Relaxed point defects in MgTi5N6 (C2/m)

Each is one defect in a periodic cell, named by the atoms that it adds and removes. Nearby atoms may have rearranged, and its site needn't be the most stable one. Unless it was free, the lattice is the bulk crystal's, which may come from another functional.

Se in place of one N atom (Mg8N47SeTi40), relaxed in r2SCAN:
96
Lattice="10.3795 0 -0.0052 -3.4838 0 9.7859 -3.4478 -8.9748 -4.8903" pbc="T T T"
N -2.569 -7.48 -3.661
N 2.619 -7.477 -3.657
Ti 5.967 -7.651 -2.556
Ti -1.492 -5.956 -2.571
Ti 0.922 -7.525 -2.452
Ti -1.722 -8.968 -2.439
Ti 3.488 -5.949 -2.445
N 6.916 -2.969 -1.258
N -0.84 -7.478 -1.244
N 4.302 -7.48 -1.244
N 1.738 -5.992 -1.244
Se 6.939 -5.962 -1.221
N -0.829 -4.477 -1.224
N 4.317 -4.473 -1.219
N 1.732 -2.975 -1.24
Mg 5.193 -8.966 -0.003
Ti 2.582 -7.497 -0.001
Ti 0.007 -5.982 0.01
Mg 2.573 -4.47 -0.002
Ti 0.024 -2.991 -0.017
Ti 5.181 -2.997 -0.013
Ti 2.603 -1.48 -0.009
Ti 7.784 -1.47 -0.006
Mg 5.191 -0.002 -0.001
Mg -2.503 -4.334 0.126
Ti -2.514 -7.64 0.163
Ti 5.014 -5.967 0.166
N 3.45 -8.974 1.218
N 0.857 -4.486 1.219
N 6.034 -4.478 1.238
N 3.456 -2.981 1.245
N 0.872 -1.506 1.243
N 6.047 -1.51 1.237
N 3.458 0 1.212
N 8.629 -0.043 1.168
N -4.331 -7.481 1.272
N 0.863 -7.476 1.251
N -1.713 -6.001 1.268
N 3.398 -5.981 1.278
N -1.706 -2.952 1.28
Ti 1.748 -5.952 2.445
Ti 1.715 -3.018 2.443
Ti 4.314 -1.464 2.438
Ti 6.894 -0.015 2.442
Ti -0.843 -7.505 2.469
Ti 4.319 -7.525 2.474
Ti -3.454 -5.958 2.458
Ti -0.856 -4.489 2.463
Ti 4.312 -4.478 2.466
Ti 6.888 -3.017 2.46
Ti -0.875 -1.484 2.455
N -2.596 -7.477 3.65
N -0.01 -5.992 3.647
N -0.011 -2.988 3.649
N 5.182 -2.975 3.648
N 2.586 -1.495 3.634
N 7.769 -1.507 3.649
N 2.579 -7.476 3.657
N 5.181 -5.992 3.653
N -2.593 -4.484 3.677
N 2.583 -4.478 3.681
N -0.002 -0.015 3.674
N 5.188 -0.006 3.676
Ti 3.459 -2.984 4.842
Ti -4.326 -7.497 4.876
Ti 0.844 -7.483 4.879
Ti -1.742 -5.977 4.912
Ti 3.449 -5.975 4.908
Mg 0.838 -4.497 4.868
Mg 6.051 -4.467 4.866
Ti -1.739 -2.995 4.883
Ti 0.852 -1.514 4.878
Ti 6.052 -1.479 4.89
Mg 3.475 -0.011 4.887
N -3.404 -5.983 6.08
N 1.709 -5.986 6.118
N -0.874 -4.48 6.103
N 4.316 -4.476 6.091
N -3.465 -2.979 6.133
N 1.68 -2.942 6.084
N -0.89 -1.498 6.137
N 4.323 -1.502 6.133
N 1.752 -0.044 6.141
Ti 2.488 -4.293 7.196
Ti -2.587 -4.471 7.34
Ti -0.07 -3.007 7.336
Ti 5.166 -3.02 7.323
Ti -2.624 -1.464 7.331
Ti 2.573 -1.437 7.348
Ti 5.177 -0.001 7.34
Ti -0.028 -0.014 7.362
N 6.033 -1.507 8.532
N 0.839 -1.506 8.552
N -1.747 -0.008 8.574
N 3.443 -0.002 8.57
Mg -3.47 -0.013 9.773
